Relaxed structures from a DFT study of these cases:
- a Si dangling bond (backed by three N) with B in place of the Si near the interface of SiO2 on Si3N4
- a Si dangling bond (backed by three N) near the interface of SiO2 on Si3N4

They can include metastable forms and reference structures, such as a clean host or a free molecule. Learned potentials proposed many of the starting structures, and made any amorphous part.

A periodic cell (BH10N81O75Si96, charge -2), relaxed in r2SCAN:
263
Lattice="11.3 0 0 0 11.3 0 0.0291 0.0511 25.4063" pbc="T T T"
O 6.287 10.083 0.112
Si 6.869 8.569 0.224
N 1.76 6.417 0.328
Si 3.211 9.659 0.309
O 10.515 10.539 0.295
O 8.988 5.882 0.365
N 10.702 7.821 0.416
Si 9.627 2.205 0.679
O 5.01 5.86 0.753
N 4.185 8.289 0.781
O 11.088 2.897 0.878
N 1.676 9.2 0.891
Si 1.159 1.972 1.034
Si 6.139 4.742 1.08
N 3.774 11.07 1.074
N 8.315 3.059 1.305
Si 3.475 3.805 1.34
Si 5.511 10.854 1.272
Si 9.997 6.583 1.429
N 6.278 0.985 1.581
O 2.551 2.507 1.652
N 5.092 3.457 1.689
N 9.26 0.809 1.792
N 6.637 7.892 1.791
Si 10.629 11.075 1.868
N 11.182 5.466 2.006
Si 1.506 6.089 1.966
Si 7.777 1.545 2.072
N 0.671 0.839 2.182
N 2.711 4.956 2.328
Si 5.034 8.327 2.346
N 7.111 5.236 2.436
Si 1.312 9.111 2.608
Si 5.507 2.094 2.701
Si 8.031 3.843 2.827
N 10.986 9.716 2.839
N 5.214 9.962 2.766
N 9.15 7.09 2.909
Si 3.758 10.911 2.873
Si 7.397 6.888 2.967
H 10.26 9.022 2.981
N 1.498 7.461 3.099
N 7.065 2.484 3.403
H 3.678 6.736 3.421
N 4.326 1.129 3.548
Si 10.969 4.597 3.489
N 2.383 10.11 3.535
N 4.401 7.404 3.647
N 0.87 3.402 3.717
Si 0.685 1.674 3.802
N 9.468 3.836 3.778
Si 2.408 4.215 3.846
H 9.725 1.917 4.124
N 10.435 1.258 4.413
Si 9.674 6.736 4.574
N 6.814 7.388 4.564
N 3.609 3.437 4.676
N 11.163 5.978 4.651
N 1.942 1.109 4.829
Si 1.404 6.812 4.78
Si 3.522 1.806 4.94
N 2.422 5.517 4.877
Si 5.219 7.168 5.149
Si 1.875 10.699 5.123
N 8.451 5.584 5.151
H 7.38 2.475 5.276
Si 9.01 4.036 5.51
N 0.295 10.434 5.694
Si 10.244 0.346 5.797
Si 7.774 6.888 5.927
N 9.255 7.835 5.852
N 8.04 2.731 6.015
N 4.903 5.657 5.971
Si 3.429 4.713 6.104
N 1.842 7.703 6.208
N 3.06 10.179 6.284
N 8.867 10.743 6.301
H 10.911 4.937 6.39
N 4.134 1.552 6.528
N 5.031 8.272 6.527
H 5.521 10.675 6.549
N 10.188 4.29 6.682
Si 3.33 8.537 6.8
Si 9.249 9.144 6.921
Si 4.255 11.219 7.036
N 10.717 0.914 7.308
Si 5.786 5.309 7.418
N 6.997 6.608 7.405
Si 0.325 10.684 7.402
Si 4.319 3.035 7.492
N 2.209 5.197 7.471
Si 7.398 2.539 7.622
N 6.038 3.591 7.671
N 7.648 9.21 7.75
Si 1.799 6.803 7.765
Si 6.287 8.174 7.838
Si 7.892 10.96 7.789
N 6.733 0.956 8.016
N 10.723 9.339 7.998
N 1.591 0.251 8.171
Si 10.245 3.836 8.297
N 3.126 7.74 8.342
Si 0.495 1.533 8.444
N 0.575 3.191 8.361
N 8.9 2.777 8.553
Si 1.98 4.068 8.73
N 4.892 5.594 8.84
N 4.163 11.066 8.771
N 3.322 3.039 8.947
N 0.562 7.016 8.983
N 8.866 11.208 9.183
Si 5.594 0.578 9.426
Si 4.255 7.038 9.442
N 5.562 8.183 9.446
Si 0.214 8.654 9.352
Si 2.554 11.077 9.489
Si 9.368 1.507 9.605
H 5.159 4.932 9.558
N 10.182 4.938 9.622
N 1.663 9.622 9.908
N 11.036 1.288 9.998
H 9.328 4.896 10.159
Si 0.206 5.826 10.236
N 6.481 10.641 10.25
N 1.643 4.856 10.256
N 5.197 1.766 10.459
Si 3.654 2.306 10.52
N 2.332 1.071 10.723
Si 8.032 11.196 10.662
Si 5.843 9.181 10.803
N 8.41 1.595 11.005
N 3.81 6.525 11.048
N 10.899 8.684 10.964
Si 0.64 0.92 11.382
Si 2.861 5.056 11.426
Si 1.165 9.277 11.501
N 3.583 3.539 11.811
N 11.1 6.405 11.877
B 10.406 7.716 11.935
O 7.005 8.749 11.908
N 4.447 9.22 11.907
N 8.691 10.769 12.235
Si 3.749 7.682 12.311
N 0.904 10.728 12.321
Si 9.066 1.192 12.498
N 2.027 8.081 12.465
N 10.758 1.65 12.623
O 5.649 4.74 12.915
O 2.171 5.488 12.853
H 9.69 9.229 12.912
Si 1.108 6.69 12.98
Si 7.385 9.964 12.955
N 6.07 11.098 13.046
N 9.682 8.215 13.078
Si 4.537 3.567 13.262
Si 4.588 10.285 13.305
O 3.24 11.151 13.572
O 8.046 1.658 13.703
O 5.399 2.285 13.722
N 4.691 7.072 13.732
O 7.525 6.73 13.797
Si 1.667 10.793 13.827
Si 6.055 5.986 13.854
Si 6.509 1.171 13.971
Si 0.115 1.948 14.139
O 1.227 3.114 14.191
Si 8.525 7.924 14.34
O 0.778 6.941 14.563
N 7.623 9.399 14.575
O 0.897 0.624 14.661
O 3.631 3.823 14.657
O 1.489 9.499 14.756
N 4.877 9.562 14.889
O 10.295 2.294 15.241
Si 4.528 7.934 15.216
O 6.248 5.214 15.287
Si 2.284 3.317 15.412
O 6.46 0.503 15.478
Si 1.52 8.068 15.47
Si 6.351 10.159 15.585
O 3.049 7.655 15.792
O 9.251 7.699 15.777
O 2.48 1.885 16.229
O 5.613 7.421 16.341
O 1.546 4.346 16.491
Si 6.363 6.014 16.673
Si 10.288 2.017 16.821
O 10.521 5.754 16.814
O 0.847 8.238 16.928
Si 9.355 6.821 17.126
O 8.803 1.53 17.162
O 6.248 9.933 17.216
Si 1.74 0.905 17.34
O 0.132 0.976 17.263
O 7.858 6.192 17.28
Si 0.234 4.66 17.425
O 2.015 10.581 17.485
O 10.614 3.355 17.642
O 5.551 5.133 17.723
Si 1.255 9.272 18.114
O 4.743 2.784 18.335
Si 8.02 1.77 18.541
O 9.712 7.577 18.538
O 7.336 3.241 18.586
Si 5.888 10.747 18.573
O 4.431 0.15 18.704
O 6.876 0.69 18.706
O 2.315 1.574 18.709
Si 5.858 3.905 18.703
O 11.139 9.756 18.752
O 0.614 5.15 18.908
Si 3.884 1.633 19.088
O 2.114 8.411 19.223
Si 10.007 8.862 19.496
O 9.09 1.468 19.708
O 8.582 9.578 19.745
O 6.058 9.821 19.905
O 5.763 4.597 20.154
O 3.848 6.533 20.185
Si 0.762 4.961 20.504
Si 2.528 7.452 20.486
O 3.972 2.096 20.636
O 1.864 3.788 20.688
Si 7.39 9.816 20.836
O 1.344 6.422 20.96
O 10.607 8.705 21.013
Si 4.854 5.582 21.058
Si 8.99 0.96 21.24
O 10.678 4.518 21.286
Si 3.155 3.21 21.478
O 7.681 11.298 21.486
O 10.255 11.322 21.602
O 2.921 8.416 21.736
O 4.012 4.509 21.941
O 5.81 6.507 21.945
O 8.973 2.38 22.027
O 7.295 8.671 21.98
Si 10.847 9.905 22.115
O 1.129 10.206 22.332
Si 10.065 3.517 22.458
O 2.674 2.412 22.771
Si 6.828 7.364 22.857
O 11.303 2.625 22.965
Si 2.191 9.158 22.966
O 8.103 6.437 23.257
O 10.136 9.405 23.469
Si 1.425 2.884 23.659
O 9.361 4.301 23.691
O 1.458 4.566 23.705
O 1.264 8.109 23.786
O 3.662 6.489 23.982
O 3.212 9.787 24.059
Si 8.342 5.325 24.437
N 6.11 7.735 24.36
Si 2.521 5.457 24.576
H 9.498 1.792 24.707
O 1.525 1.822 24.876
O 6.936 4.708 25.004
Si 4.705 7.103 25.104
Si 9.959 9.221 25.068
O 3.329 4.193 25.186
O 8.431 8.852 25.293
Si 1.06 7.944 25.384

A periodic cell (BH10N81O75Si96), relaxed in r2SCAN:
263
Lattice="11.3 0 0 0 11.3 0 0.0291 0.0511 25.4063" pbc="T T T"
O 6.292 10.149 0.145
Si 6.864 8.63 0.239
N 1.784 6.462 0.343
Si 3.204 9.732 0.31
O 10.499 10.586 0.309
O 8.995 5.893 0.37
N 10.71 7.861 0.424
Si 9.617 2.254 0.684
O 4.993 5.927 0.788
N 4.178 8.366 0.809
O 11.075 2.942 0.922
N 1.665 9.264 0.877
Si 1.147 2.014 1.052
Si 6.121 4.8 1.084
N 3.763 11.149 1.096
N 8.296 3.102 1.304
Si 3.47 3.829 1.333
Si 5.497 10.916 1.291
Si 10 6.616 1.412
N 6.256 1.042 1.63
O 2.545 2.54 1.679
N 5.081 3.516 1.733
N 9.249 0.864 1.817
N 6.62 7.969 1.826
Si 10.609 11.124 1.874
N 11.192 5.504 2.007
Si 1.515 6.128 1.966
Si 7.767 1.598 2.085
N 0.664 0.882 2.213
N 2.709 4.964 2.346
N 7.101 5.287 2.435
Si 5.019 8.415 2.371
Si 1.29 9.19 2.575
Si 5.508 2.16 2.738
Si 8.027 3.897 2.816
N 10.967 9.77 2.85
N 5.191 10.053 2.807
N 9.139 7.117 2.901
H 10.254 9.053 2.941
Si 3.741 11.018 2.894
Si 7.382 6.931 2.955
N 1.46 7.54 3.076
N 7.067 2.549 3.426
Si 10.966 4.617 3.465
H 3.613 6.875 3.458
N 2.365 10.181 3.519
N 4.291 1.267 3.645
N 0.864 3.425 3.747
N 4.388 7.48 3.681
Si 0.69 1.693 3.829
N 9.479 3.847 3.757
Si 2.369 4.243 3.859
H 9.709 1.872 4.105
N 10.446 1.276 4.449
Si 9.641 6.729 4.541
N 6.806 7.389 4.584
N 2.395 5.668 4.744
N 11.142 5.999 4.65
Si 1.323 6.921 4.728
N 1.936 1.138 4.909
N 3.414 3.524 5.007
Si 3.501 1.861 5.116
N 8.418 5.562 5.113
Si 1.868 10.711 5.106
H 7.411 2.462 5.219
Si 5.22 7.208 5.158
Si 9.015 4.034 5.478
N 0.303 10.404 5.69
Si 10.262 0.309 5.787
Si 7.766 6.852 5.927
N 9.251 7.783 5.861
N 8.054 2.717 5.98
Si 3.282 4.988 5.978
N 4.843 5.667 6.027
N 1.824 7.704 6.216
N 3.048 10.143 6.248
N 8.899 10.682 6.282
H 10.808 5.046 6.416
H 5.527 10.681 6.421
N 5.036 8.275 6.556
N 4.144 1.536 6.701
N 10.132 4.345 6.699
Si 3.327 8.522 6.803
Si 9.274 9.085 6.914
Si 4.256 11.132 6.978
N 10.714 0.863 7.319
N 2.248 5.173 7.39
Si 5.771 5.274 7.438
N 6.982 6.557 7.402
Si 0.333 10.643 7.399
Si 7.446 2.496 7.566
N 6.036 3.546 7.656
Si 1.791 6.799 7.749
N 7.669 9.166 7.755
Si 7.957 10.902 7.751
N 6.776 0.876 7.924
Si 6.301 8.138 7.854
N 10.732 9.296 7.992
Si 4.639 2.562 8.099
N 1.609 0.218 8.16
N 0.543 3.176 8.306
Si 10.213 3.827 8.289
N 3.132 7.692 8.334
Si 0.506 1.507 8.419
N 8.9 2.729 8.534
Si 1.916 4.081 8.664
N 4.196 10.844 8.707
N 3.23 3.103 8.903
N 4.878 5.544 8.854
N 0.543 6.953 8.948
Si 5.641 0.38 9.242
N 8.861 11.176 9.189
Si 0.207 8.599 9.346
Si 4.265 7.013 9.447
Si 2.575 10.971 9.445
N 5.584 8.148 9.46
Si 9.389 1.47 9.602
N 10.165 4.896 9.641
H 5.244 4.983 9.615
N 5.071 1.868 9.716
N 1.667 9.554 9.886
N 11.071 1.268 9.987
N 1.652 4.849 10.202
H 9.352 4.79 10.231
Si 0.191 5.79 10.244
N 6.449 10.655 10.298
Si 3.545 2.303 10.433
N 2.4 0.994 10.685
Si 8.039 11.179 10.675
Si 5.843 9.142 10.83
N 8.422 1.578 11
N 3.834 6.49 11.042
N 10.913 8.627 10.958
Si 0.643 0.861 11.387
Si 2.888 5.023 11.374
Si 1.183 9.214 11.493
N 3.651 3.48 11.729
N 11.107 6.356 11.881
B 10.41 7.669 11.946
O 7.034 8.736 11.893
N 4.454 9.182 11.913
N 8.698 10.748 12.23
Si 3.765 7.637 12.324
N 0.949 10.68 12.297
N 2.04 8.013 12.437
Si 9.081 1.168 12.503
N 10.779 1.599 12.612
O 2.183 5.406 12.801
O 5.636 4.722 12.901
H 9.715 9.189 12.922
Si 1.131 6.624 12.978
Si 7.402 9.935 12.97
N 6.079 11.069 13.028
N 9.689 8.176 13.08
Si 4.548 3.538 13.254
Si 4.603 10.248 13.324
O 5.42 2.238 13.621
O 3.261 11.131 13.553
O 8.055 1.631 13.696
N 4.691 7.039 13.734
O 7.524 6.71 13.795
Si 1.693 10.749 13.826
Si 6.061 5.955 13.865
Si 6.521 1.135 13.972
Si 0.128 1.9 14.143
O 1.246 3.06 14.17
Si 8.531 7.892 14.358
O 0.898 0.563 14.647
O 3.635 3.765 14.621
O 0.828 6.882 14.557
N 7.631 9.377 14.58
O 1.542 9.432 14.715
N 4.889 9.529 14.89
O 10.299 2.252 15.223
Si 4.544 7.9 15.229
O 6.251 5.17 15.283
Si 2.287 3.275 15.41
O 6.452 0.478 15.47
Si 1.546 8.021 15.48
Si 6.355 10.131 15.611
O 3.073 7.612 15.815
O 9.262 7.681 15.784
O 2.483 1.848 16.217
O 5.662 7.395 16.314
O 1.562 4.324 16.465
Si 6.389 5.976 16.674
Si 10.287 2.005 16.816
O 10.561 5.76 16.809
O 0.853 8.229 16.915
Si 9.377 6.801 17.139
O 8.794 1.543 17.151
O 6.232 9.92 17.228
O 0.132 0.964 17.252
O 7.888 6.145 17.263
Si 1.739 0.889 17.354
Si 0.257 4.649 17.42
O 2.015 10.568 17.479
O 10.624 3.352 17.611
O 5.554 5.127 17.725
Si 1.253 9.261 18.115
O 4.733 2.795 18.359
Si 8.017 1.774 18.538
O 9.711 7.564 18.549
O 7.329 3.242 18.595
Si 5.879 10.752 18.587
O 4.425 0.159 18.713
O 6.878 0.686 18.685
O 2.309 1.577 18.71
Si 5.855 3.909 18.725
O 11.133 9.741 18.741
O 0.642 5.128 18.902
Si 3.876 1.638 19.107
O 2.118 8.407 19.218
Si 10.004 8.857 19.505
O 9.094 1.473 19.697
O 8.577 9.57 19.75
O 6.053 9.829 19.916
O 5.769 4.619 20.168
O 3.854 6.547 20.202
Si 0.767 4.969 20.505
Si 2.531 7.462 20.491
O 3.958 2.096 20.657
O 1.862 3.795 20.715
Si 7.389 9.832 20.841
O 1.342 6.433 20.956
O 10.611 8.722 21.022
Si 4.858 5.598 21.077
Si 8.991 0.977 21.233
O 10.675 4.539 21.283
Si 3.157 3.222 21.497
O 7.682 11.316 21.479
O 10.255 0.043 21.604
O 2.919 8.439 21.737
O 8.972 2.399 22.018
O 4.016 4.522 21.958
O 5.801 6.525 21.98
O 7.285 8.702 22
Si 10.847 9.929 22.116
O 1.127 10.235 22.343
Si 10.052 3.543 22.45
O 2.672 2.439 22.802
Si 6.816 7.401 22.874
O 11.29 2.664 22.988
Si 2.198 9.193 22.962
O 8.096 6.485 23.284
O 10.136 9.435 23.48
Si 1.415 2.92 23.667
O 9.332 4.32 23.685
O 1.456 4.604 23.731
O 1.279 8.135 23.789
O 3.669 6.539 24
O 3.214 9.833 24.064
Si 8.33 5.354 24.435
N 6.105 7.791 24.387
Si 2.532 5.496 24.575
H 9.508 1.826 24.718
O 1.508 1.869 24.901
O 6.915 4.759 25.018
Si 4.697 7.167 25.127
Si 9.956 9.263 25.073
O 3.348 4.234 25.19
O 8.434 8.89 25.339
Si 1.067 7.984 25.381

A periodic cell (BH10N81O75Si96, charge -1, net moment 1 μB), relaxed in r2SCAN:
263
Lattice="11.3 0 0 0 11.3 0 0.0291 0.0511 25.4063" pbc="T T T"
O 6.307 10.151 0.134
Si 6.875 8.629 0.236
N 1.798 6.466 0.337
Si 3.217 9.737 0.301
O 10.506 10.588 0.304
O 9.001 5.907 0.367
N 10.724 7.862 0.419
Si 9.632 2.259 0.683
O 5.002 5.931 0.786
N 4.192 8.371 0.804
O 11.092 2.947 0.911
N 1.678 9.269 0.865
Si 1.16 2.015 1.049
Si 6.131 4.806 1.087
N 3.78 11.153 1.079
N 8.314 3.11 1.3
Si 3.483 3.831 1.326
Si 5.514 10.922 1.28
Si 10.014 6.62 1.411
N 6.274 1.049 1.615
O 2.562 2.538 1.665
N 5.094 3.52 1.726
N 9.263 0.869 1.813
N 6.634 7.971 1.821
Si 10.622 11.128 1.872
N 11.207 5.507 1.998
Si 1.529 6.132 1.961
Si 7.782 1.606 2.08
N 0.675 0.886 2.207
N 2.72 4.964 2.333
N 7.115 5.291 2.433
Si 5.035 8.421 2.37
Si 1.307 9.195 2.568
Si 5.524 2.163 2.729
Si 8.044 3.903 2.817
N 10.982 9.771 2.839
N 5.208 10.062 2.793
N 9.156 7.12 2.896
H 10.269 9.057 2.948
Si 3.756 11.027 2.882
Si 7.399 6.936 2.956
N 1.479 7.545 3.066
N 7.081 2.554 3.417
Si 10.984 4.621 3.461
H 3.623 6.898 3.469
N 2.381 10.19 3.5
N 4.308 1.273 3.626
N 0.882 3.429 3.735
N 9.498 3.851 3.749
N 4.411 7.49 3.681
Si 0.707 1.697 3.832
Si 2.387 4.248 3.853
H 9.728 1.879 4.13
N 10.468 1.276 4.455
Si 9.662 6.729 4.54
N 11.165 6.002 4.638
N 6.829 7.394 4.578
N 2.42 5.676 4.729
Si 1.346 6.927 4.726
N 1.962 1.143 4.892
N 3.437 3.531 4.991
Si 3.525 1.868 5.107
N 8.438 5.564 5.106
Si 1.893 10.716 5.101
H 7.443 2.453 5.229
Si 5.244 7.217 5.161
Si 9.041 4.036 5.48
N 0.334 10.407 5.683
Si 10.297 0.314 5.807
Si 7.791 6.857 5.926
N 9.276 7.784 5.853
N 8.099 2.707 5.975
Si 3.306 4.996 5.97
N 4.869 5.673 6.016
N 1.847 7.71 6.206
N 3.089 10.143 6.21
H 5.58 10.709 6.277
N 8.938 10.675 6.285
H 10.828 5.054 6.431
N 5.067 8.285 6.551
N 4.191 1.538 6.667
N 10.156 4.344 6.697
Si 3.355 8.531 6.799
Si 9.313 9.081 6.918
Si 4.331 11.124 6.911
N 10.75 0.853 7.338
N 2.268 5.174 7.371
Si 5.804 5.271 7.429
N 7.006 6.562 7.395
Si 0.368 10.638 7.4
Si 7.494 2.483 7.569
N 6.083 3.548 7.624
Si 1.811 6.798 7.741
N 7.705 9.161 7.758
Si 8.013 10.899 7.767
N 6.824 0.859 7.891
Si 6.33 8.144 7.86
N 10.768 9.284 7.977
N 1.646 0.2 8.15
Si 4.681 2.566 8.071
N 0.588 3.155 8.27
Si 10.255 3.796 8.282
N 3.16 7.684 8.315
Si 0.54 1.485 8.47
N 8.942 2.704 8.537
Si 1.948 4.068 8.645
N 4.273 10.799 8.617
N 4.908 5.542 8.841
N 3.282 3.117 8.879
N 0.56 6.952 8.928
Si 5.676 0.365 9.197
N 8.899 11.168 9.213
Si 0.248 8.603 9.343
Si 4.285 7.005 9.439
Si 2.647 10.945 9.413
N 5.601 8.14 9.458
N 10.188 4.886 9.615
H 5.245 4.96 9.599
Si 9.434 1.467 9.656
N 5.14 1.871 9.655
N 1.707 9.534 9.873
N 11.115 1.306 10.036
H 9.4 4.735 10.229
N 1.667 4.851 10.17
Si 0.205 5.788 10.219
N 6.453 10.648 10.285
Si 3.609 2.262 10.395
N 2.589 0.905 10.6
Si 8.035 11.18 10.68
Si 5.828 9.148 10.827
N 10.919 8.648 10.94
N 8.383 1.575 10.996
N 3.834 6.487 11.026
Si 2.89 5.008 11.35
Si 0.739 1.083 11.517
Si 1.176 9.281 11.487
N 3.661 3.471 11.694
N 11.104 6.367 11.847
B 10.409 7.684 11.915
O 6.995 8.728 11.907
N 4.428 9.182 11.901
Si 3.738 7.638 12.305
N 0.934 10.739 12.285
N 8.633 10.758 12.256
N 2.026 8.035 12.432
Si 8.977 1.189 12.543
N 10.596 1.629 12.696
O 2.177 5.416 12.769
O 5.613 4.69 12.922
Si 1.122 6.636 12.947
H 9.672 9.195 12.886
N 9.663 8.18 13.046
Si 7.346 9.939 12.975
N 6.016 11.062 13.037
Si 4.486 3.53 13.251
Si 4.544 10.24 13.322
O 3.222 11.126 13.6
O 7.92 1.664 13.707
O 5.294 2.207 13.666
N 4.669 7.027 13.722
O 7.501 6.695 13.78
Si 1.631 10.796 13.821
Si 6.036 5.942 13.857
Si 6.42 1.125 13.992
Si 0.044 1.94 14.147
O 1.141 3.129 14.22
Si 8.508 7.887 14.326
O 0.789 6.887 14.527
O 3.564 3.797 14.61
N 7.59 9.361 14.581
O 0.85 0.613 14.66
O 1.449 9.466 14.711
N 4.85 9.51 14.888
Si 4.499 7.886 15.211
O 10.259 2.296 15.288
O 6.231 5.177 15.289
Si 2.224 3.303 15.412
Si 1.492 8.043 15.442
O 6.382 0.455 15.488
Si 6.311 10.108 15.608
O 3.017 7.622 15.776
O 9.244 7.663 15.754
O 2.449 1.875 16.223
O 5.591 7.387 16.329
O 1.538 4.342 16.512
Si 6.349 5.986 16.675
O 10.504 5.736 16.824
Si 10.272 2.012 16.857
O 0.823 8.225 16.902
Si 9.342 6.808 17.123
O 8.782 1.528 17.188
O 6.211 9.9 17.236
Si 1.717 0.893 17.34
O 0.11 0.958 17.286
O 7.842 6.181 17.273
Si 0.223 4.651 17.446
O 2.002 10.568 17.464
O 10.617 3.342 17.691
O 5.533 5.119 17.729
Si 1.239 9.259 18.09
O 4.724 2.78 18.354
O 9.685 7.583 18.53
Si 7.995 1.765 18.56
O 7.311 3.235 18.612
Si 5.864 10.737 18.589
O 4.411 0.143 18.724
O 6.859 0.674 18.709
O 2.297 1.561 18.708
Si 5.837 3.901 18.723
O 11.128 9.745 18.737
O 0.604 5.174 18.92
Si 3.861 1.627 19.1
O 2.101 8.403 19.204
Si 9.993 8.866 19.491
O 9.067 1.477 19.727
O 8.573 9.588 19.753
O 6.044 9.819 19.925
O 5.75 4.611 20.169
O 3.848 6.554 20.195
Si 0.752 4.984 20.513
Si 2.523 7.469 20.48
O 3.943 2.1 20.648
O 1.844 3.802 20.706
Si 7.383 9.831 20.843
O 1.345 6.44 20.975
O 10.601 8.724 21.012
Si 4.846 5.601 21.07
Si 8.977 0.974 21.257
O 10.666 4.546 21.301
Si 3.142 3.227 21.484
O 7.671 11.309 21.503
O 10.246 0.043 21.618
O 2.922 8.451 21.721
O 8.967 2.395 22.047
O 3.996 4.529 21.952
O 5.798 6.521 21.976
O 7.291 8.691 21.995
Si 10.844 9.924 22.11
O 1.124 10.233 22.335
Si 10.051 3.541 22.463
O 2.667 2.442 22.791
Si 6.818 7.393 22.869
O 11.293 2.664 22.991
Si 2.202 9.196 22.952
O 8.097 6.474 23.275
O 10.145 9.426 23.477
Si 1.419 2.921 23.668
O 9.341 4.32 23.702
O 1.46 4.604 23.735
O 1.29 8.135 23.781
O 3.681 6.541 23.996
O 3.223 9.835 24.053
Si 8.336 5.356 24.44
N 6.115 7.789 24.383
Si 2.544 5.498 24.571
H 9.521 1.827 24.719
O 1.519 1.866 24.896
O 6.921 4.761 25.018
Si 4.706 7.17 25.126
Si 9.968 9.262 25.072
O 3.363 4.235 25.18
O 8.446 8.888 25.334
Si 1.081 7.987 25.375
